Relaxed surfaces of FePdSb6 (Pn-3)

Miller indices refer to the conventional cell with roughly a = 9.2 Å. A slab's termination, or an adsorbate's site, needn't be the most stable one. Unless it was free, the lattice is the bulk crystal's, which may come from another functional.

A (100) slab with NH3 added as an adsorbate (Fe4H3NPd4Sb24), relaxed in r2SCAN+rVV10 with the first 16 atoms held:
36
Lattice="9.202 0 0 0 9.202 0 0 0 22.1334" pbc="T T F"
Sb 3.1 1.579 5.827
Sb 6.102 7.623 5.827
Sb 5.961 1.279 6.193
Sb 3.241 7.923 6.193
Sb 9.112 3.197 7.477
Sb 0.09 6.005 7.477
Sb 5.939 4.519 7.841
Sb 3.263 4.683 7.841
Pd 2.301 2.301 8.274
Fe 6.902 2.301 8.274
Fe 2.301 6.902 8.274
Pd 6.902 6.902 8.274
Sb 7.77 0.083 9.082
Sb 4.684 1.493 9.142
Sb 4.518 7.709 9.142
Sb 1.432 9.119 9.082
Sb 7.792 3.154 10.476
Sb 1.411 6.012 10.457
Sb 7.706 6.016 10.629
Sb 1.486 3.144 10.679
Sb 1.395 0.066 12.045
Sb 4.536 1.468 12.071
Sb 7.746 9.114 12.094
Sb 4.669 7.755 12.158
Pd 6.914 2.335 12.798
Fe 6.948 6.841 12.753
Pd 2.248 6.883 12.789
Fe 2.271 2.295 12.913
Sb 3.218 4.546 13.328
Sb 5.954 4.687 13.376
Sb 0.024 3.203 13.682
Sb 9.108 6.073 13.7
H 2.898 0.41 14.656
N 2.744 1.414 14.742
H 3.591 1.814 15.137
H 2.002 1.544 15.423

A (100) slab with NH3 added as an adsorbate (Fe4H3NPd4Sb24), relaxed in r2SCAN+rVV10 with the first 16 atoms held:
36
Lattice="9.202 0 0 0 9.202 0 0 0 22.1334" pbc="T T F"
Sb 0.079 3.144 5.913
Sb 9.123 6.058 5.913
Sb 3.227 4.518 6.258
Sb 5.975 4.684 6.258
Pd 6.931 2.327 6.811
Fe 2.236 2.362 6.846
Fe 6.966 6.84 6.846
Pd 2.271 6.875 6.811
Sb 1.433 0.086 7.534
Sb 4.514 1.453 7.471
Sb 4.688 7.749 7.471
Sb 7.769 9.116 7.534
Sb 1.493 3.169 8.976
Sb 7.709 6.033 8.976
Sb 7.709 3.169 9.142
Sb 1.493 6.033 9.142
Sb 4.692 1.459 10.403
Sb 4.562 7.717 10.406
Sb 7.781 0.055 10.519
Sb 1.44 9.099 10.51
Pd 6.941 6.887 11.331
Fe 6.907 2.248 11.362
Pd 2.325 2.258 11.358
Fe 2.314 6.905 11.36
Sb 3.285 4.676 11.735
Sb 5.972 4.495 11.843
Sb 9.125 3.152 12.122
Sb 0.113 6.098 12.417
Sb 3.371 7.923 13.34
Sb 6.119 1.318 13.561
Sb 3.231 1.532 13.759
Sb 6.197 7.604 13.787
N 9.17 3.105 14.492
H 0.81 2.638 14.829
H 8.341 2.63 14.848
H 9.172 4.073 14.804

A (100) slab with NH3 added as an adsorbate (Fe4H3NPd4Sb24), relaxed in HSE06+D4 with the first 16 atoms held:
36
Lattice="9.202 0 0 0 9.202 0 0 0 22.1334" pbc="T T F"
Sb 3.1 1.579 5.827
Sb 6.102 7.623 5.827
Sb 5.961 1.279 6.193
Sb 3.241 7.923 6.193
Sb 9.112 3.197 7.477
Sb 0.09 6.005 7.477
Sb 5.939 4.519 7.841
Sb 3.263 4.683 7.841
Pd 2.301 2.301 8.274
Fe 6.902 2.301 8.274
Fe 2.301 6.902 8.274
Pd 6.902 6.902 8.274
Sb 7.77 0.083 9.082
Sb 4.684 1.493 9.142
Sb 4.518 7.709 9.142
Sb 1.432 9.119 9.082
Sb 7.804 3.192 10.43
Sb 1.385 5.988 10.417
Sb 1.475 3.16 10.601
Sb 7.716 6.014 10.561
Sb 1.411 0.056 11.986
Sb 4.556 1.435 12.015
Sb 7.786 9.12 12.013
Sb 4.675 7.763 12.058
Pd 6.921 2.305 12.73
Pd 2.283 6.891 12.713
Fe 6.959 6.858 12.695
Fe 2.292 2.275 12.836
Sb 3.271 4.542 13.104
Sb 5.952 4.653 13.191
Sb 0.024 3.233 13.525
Sb 9.164 6.035 13.57
H 2.905 0.483 14.623
N 2.753 1.487 14.664
H 3.596 1.902 15.045
H 2.011 1.646 15.335
